Relaxed crystal structures

LiBaBi (P63/mmc), relaxed in r2SCAN:
{"group": "P6_3/mmc", "cell": {"a": 5.012, "c": 9.274}, "sites": [["Ba", "2a", 0, 0, 0], ["Li", "2c", "1/3", "2/3", 0.25], ["Bi", "2d", "1/3", "2/3", 0.75]]}

ScPdAl (P63/mmc), relaxed in r2SCAN:
{"group": "P6_3/mmc", "cell": {"a": 4.44, "c": 6.091}, "sites": [["Sc", "2a", 0, 0, 0], ["Pd", "2c", "1/3", "2/3", 0.25], ["Al", "2d", "1/3", "2/3", 0.75]]}

BaCaBi (P63/mmc), relaxed in r2SCAN:
{"group": "P6_3/mmc", "cell": {"a": 5.757, "c": 7.552}, "sites": [["Ba", "2a", 0, 0, 0], ["Ca", "2c", "1/3", "2/3", 0.25], ["Bi", "2d", "1/3", "2/3", 0.75]]}

BaCaSn (I4/mmm), relaxed in r2SCAN:
{"group": "I4/mmm", "cell": {"a": 5.175, "c": 17.594}, "sites": [["Ca", "4c", 0, 0.5, 0], ["Ba", "4e", 0, 0, 0.3234], ["Sn", "4e", 0, 0, 0.1174]]}

BaCaSn (P63/mmc), relaxed in r2SCAN:
{"group": "P6_3/mmc", "cell": {"a": 5.55, "c": 8.386}, "sites": [["Ba", "2a", 0, 0, 0], ["Ca", "2c", "1/3", "2/3", 0.25], ["Sn", "2d", "1/3", "2/3", 0.75]]}

Ba2Sn (P63/mmc), relaxed in r2SCAN:
{"group": "P6_3/mmc", "cell": {"a": 5.989, "c": 8.1}, "sites": [["Ba", "2a", 0, 0, 0], ["Ba", "2c", "1/3", "2/3", 0.25], ["Sn", "2d", "1/3", "2/3", 0.75]]}

LiBaBi (P-6m2), relaxed in r2SCAN:
{"group": "P-6m2", "cell": {"a": 4.903, "c": 4.873}, "sites": [["Ba", "1a", 0, 0, 0], ["Li", "1d", "1/3", "2/3", 0.5], ["Bi", "1f", "2/3", "1/3", 0.5]]}

LiBaBi (P-62m), relaxed in r2SCAN:
{"group": "P-62m", "cell": {"a": 8.368, "c": 5.055}, "sites": [["Ba", "3g", 0.5771, 0, 0.5], ["Li", "3f", 0.2364, 0, 0], ["Bi", "1b", 0, 0, 0.5], ["Bi", "2c", "1/3", "2/3", 0]]}

LiBaBi (P4/nmm), relaxed in r2SCAN:
{"group": "P4/nmm", "origin": 1, "cell": {"a": 5.047, "c": 7.73}, "sites": [["Li", "2a", 0, 0, 0], ["Bi", "2c", 0, 0.5, 0.2116], ["Ba", "2c", 0, 0.5, 0.6875]]}
